Relaxed point defects in Y4Si3 (I-43d)

Each is one defect in a periodic cell, named by the atoms that it adds and removes. Nearby atoms may have rearranged, and its site needn't be the most stable one. Unless it was free, the lattice is the bulk crystal's, which may come from another functional.

Pt in place of one Si atom (PtSi23Y32), relaxed in r2SCAN:
56
Lattice="-8.7946 -8.7946 0 -8.7946 0 8.7946 17.5892 17.5892 -17.5892" pbc="T T T"
Y 9.333 9.378 -17
Y 14.814 15.97 -15.975
Si 8.783 10.995 -14.292
Si 6.574 7.694 -13.189
Si 10.998 14.277 -13.187
Y 4.974 4.98 -12.616
Y 12.601 17.024 -12.6
Y 7.169 10.42 -11.564
Y 10.417 11.565 -11.575
Si 7.695 13.192 -10.993
Y 1.623 6.024 -10.411
Y 7.18 7.181 -10.42
Si 4.405 6.607 -9.865
Y 4.973 12.61 -9.366
Y 3.801 9.372 -9.322
Si 2.204 3.312 -8.8
Si 6.608 9.894 -8.797
Y 0.576 0.584 -8.215
Y 8.222 12.621 -8.221
Si -0.012 6.594 -7.695
Y 2.795 6.068 -7.173
Y 6.058 7.185 -7.179
Pt 3.298 8.795 -6.596
Si 5.507 13.187 -6.593
Y -2.737 1.61 -6.013
Y 2.789 2.79 -6.03
Y 2.795 11.521 -6.019
Si 0.022 2.202 -5.495
Y -0.584 4.971 -4.982
Y 0.538 8.212 -4.986
Si -2.187 -1.099 -4.395
Si 2.191 5.526 -4.408
Y 3.801 8.217 -3.87
Y -3.821 -3.815 -3.826
Si -4.389 2.188 -3.327
Y -1.615 1.614 -2.772
Y 1.622 2.775 -2.781
Si -1.099 4.397 -2.199
Si 1.089 8.792 -2.204
Y -7.173 -2.775 -1.616
Y -1.626 -1.625 -1.628
Si -4.402 -2.204 -1.113
Y -4.988 0.566 -0.591
Y -3.82 3.815 -0.576
Si -6.604 -5.526 0.011
Si -2.221 1.101 -0.003
Y -9.379 -4.971 0.585
Si -8.773 -2.202 1.098
Y -6.005 -2.79 1.633
Si -5.497 0 2.199
Si -3.288 4.402 2.196
Y -11.57 -7.175 2.783
Y -9.367 -3.826 3.824
Y -8.218 -0.584 3.818
Si -13.197 -6.591 5.511
Si -7.705 0.003 6.601
